Relaxed point defects in ZnHg2Cd6Te3Se6 (Imm2)

Each is one defect in a periodic cell, named by the atoms that it adds and removes. Nearby atoms may have rearranged, and its site needn't be the most stable one. Unless it was free, the lattice is the bulk crystal's, which may come from another functional.

One Cd vacancy (Cd23Hg8Se24Te12Zn4), relaxed in r2SCAN+rVV10:
71
Lattice="0 0 12.3594 0 13.1195 0 -13.1876 13.1195 12.3594" pbc="T T T"
Hg -2.233 6.61 2.996
Cd -2.183 2.235 3.212
Cd -2.193 10.924 3.266
Te -4.509 6.578 4.604
Se -4.444 15.28 4.601
Te -0.053 6.597 4.743
Se -4.415 10.944 4.742
Cd -0.085 4.2 6.218
Cd -4.305 17.383 6.181
Cd -4.43 8.802 6.311
Hg -4.488 13.185 6.284
Te -2.074 13.161 7.701
Se -6.516 17.598 7.654
Se -2.2 4.335 7.771
Se -6.627 8.608 7.841
Se -2.203 8.791 7.755
Te -6.703 13.216 8.01
Zn -6.554 19.586 9.052
Hg -2.215 6.578 9.27
Cd -2.157 2.277 9.433
Cd -6.579 10.752 9.401
Cd -2.17 10.885 9.356
Cd -6.66 15.7 9.473
Te -8.69 19.137 10.659
Te -4.554 6.527 10.775
Se -8.817 10.395 10.838
Se -4.376 10.883 10.834
Se -0.007 11.033 10.912
Se -4.402 15.414 10.858
Se -8.774 16.537 10.948
Hg -4.329 13.146 12.241
Cd -4.416 8.786 12.45
Cd -13.17 22.009 12.479
Hg -8.772 12.29 12.633
Cd -13.12 17.316 12.617
Cd -4.485 17.441 12.605
Cd -8.821 21.504 12.678
Te -11.103 13.12 13.839
Te -2.04 13.125 13.845
Se -10.798 17.417 13.771
Se -2.21 8.861 13.934
Se -6.745 17.671 13.875
Se -2.201 4.338 13.959
Se -6.567 8.598 14.025
Te -6.55 13.155 13.971
Se -11.04 21.79 14.028
Zn -6.549 19.576 15.316
Hg -11.078 19.363 15.426
Cd -10.965 15.484 15.496
Cd -6.654 15.646 15.478
Cd -11.022 23.968 15.55
Cd -6.561 10.793 15.558
Te -8.682 19.711 16.89
Se -8.789 10.922 17.016
Se -13.148 15.172 17.047
Se -8.789 15.321 17.013
Se -13.159 24.221 17.137
Hg -8.834 13.116 18.525
Zn -13.131 13.178 18.492
Cd -8.763 8.794 18.601
Cd -8.746 17.468 18.557
Cd -13.182 22.057 18.663
Se -11.016 17.504 19.942
Se -10.96 21.948 20.106
Te -11.071 13.268 20.209
Hg -11.049 19.679 21.473
Cd -11.032 24.026 21.746
Cd -10.908 15.674 21.825
Se -13.134 15.24 23.281
Te -13.169 19.648 23.287
Zn -13.166 13.13 24.544
